Relaxed structures: Pm-3m LaB6(111) on P63/mmc V2AlC(0001)

1 cell of LaB6(111) on 4 of V2AlC(0001), with [1-10] along [11-20]; the film is strained by −1.8% and −1.8% in the plane and +1.2% along its normal. The learned potential PET-MAD placed the film on the substrate, for up to three pairs of terminations. DFT then relaxed up to 6 Å on each side of the interface, with the rest of the substrate held and the rest of the film rigid, and the same atoms of each slab alone.

The interface (8 Al, 30 B, 8 C, 5 La and 16 V atoms), relaxed in r2SCAN+rVV10:
67
Lattice="5.7595 0 0 -2.8797 4.9878 0 0 0 38.4" pbc="T T F"
Al 0.002 1.667 7.5
Al 2.881 1.667 7.5
Al -1.438 4.161 7.5
Al 1.441 4.161 7.5
V 1.441 0.833 9.705
V 4.32 0.833 9.705
V 0.001 3.327 9.705
V 2.881 3.327 9.705
C 0 0.004 10.828
C 2.88 0.004 10.828
C -1.44 2.497 10.828
C 1.44 2.497 10.828
V 0 1.665 11.96
V 2.88 1.665 11.96
V -1.44 4.159 11.96
V 1.44 4.159 11.96
Al 1.44 0.831 14.109
Al 4.32 0.831 14.109
Al 0 3.325 14.109
Al 2.88 3.325 14.109
V 0.03 1.645 16.261
V 2.849 1.645 16.262
V -1.44 4.191 16.262
V 1.437 4.158 16.258
C 4.319 2.494 17.322
C 0.024 0.015 17.406
C 2.853 0.014 17.407
C 1.439 2.464 17.406
V 4.319 0.858 18.414
V -0.024 3.311 18.414
V 2.898 3.314 18.413
V 1.44 0.83 18.861
B -0.557 1.982 20.211
B 3.426 1.982 20.21
B -1.444 3.522 20.21
La 1.431 4.161 21.087
B 0.545 1.345 21.314
B 2.323 1.347 21.314
B -1.445 4.794 21.314
B 0.565 0.33 22.768
B 2.304 0.333 22.766
B 1.43 1.837 22.769
La 4.313 2.496 23.206
B 1.427 3.146 23.791
B 0.558 4.668 23.79
B 2.311 4.663 23.79
B 4.317 0.183 25.221
B 2.299 3.65 25.22
B 0.551 3.663 25.222
La 1.43 0.836 25.724
B 4.33 1.507 26.204
B -0.601 3.01 26.207
B 3.439 2.978 26.208
B -0.581 2.001 27.66
B 3.441 1.994 27.659
B -1.456 3.502 27.658
La 1.432 4.157 28.125
B 0.569 1.336 28.656
B 2.291 1.33 28.654
B -1.453 4.83 28.653
B 0.578 0.344 30.134
B 2.282 0.342 30.133
B 1.431 1.815 30.138
La 4.304 2.496 30.488
B 1.433 3.235 30.912
B 0.629 4.619 30.909
B 2.232 4.622 30.915

The strained slab of Pm-3m LaB6(111) alone (30 B and 5 La atoms), relaxed in r2SCAN+rVV10:
35
Lattice="5.7595 0 0 -2.8797 4.9878 0 0 0 24" pbc="T T F"
B -0.661 2.032 6.756
B 3.491 2.034 6.754
B -1.463 3.425 6.754
La 1.414 4.16 7.226
B 0.55 1.333 7.588
B 2.28 1.334 7.586
B -1.462 4.824 7.586
B 0.544 0.327 9.043
B 2.291 0.332 9.044
B 1.414 1.843 9.043
La 4.295 2.497 9.596
B 1.412 3.147 10.064
B 0.54 4.669 10.063
B 2.294 4.662 10.063
B 4.301 0.184 11.497
B 2.283 3.65 11.498
B 0.534 3.663 11.498
La 1.413 0.837 12.012
B 4.313 1.508 12.492
B -0.618 3.011 12.495
B 3.422 2.978 12.496
B -0.598 2.001 13.948
B 3.424 1.995 13.947
B -1.473 3.502 13.946
La 1.415 4.158 14.412
B 0.552 1.337 14.944
B 2.274 1.331 14.942
B -1.47 4.831 14.941
B 0.561 0.345 16.422
B 2.265 0.343 16.421
B 1.415 1.816 16.426
La 4.287 2.496 16.776
B 1.417 3.236 17.2
B 0.612 4.62 17.197
B 2.216 4.623 17.203
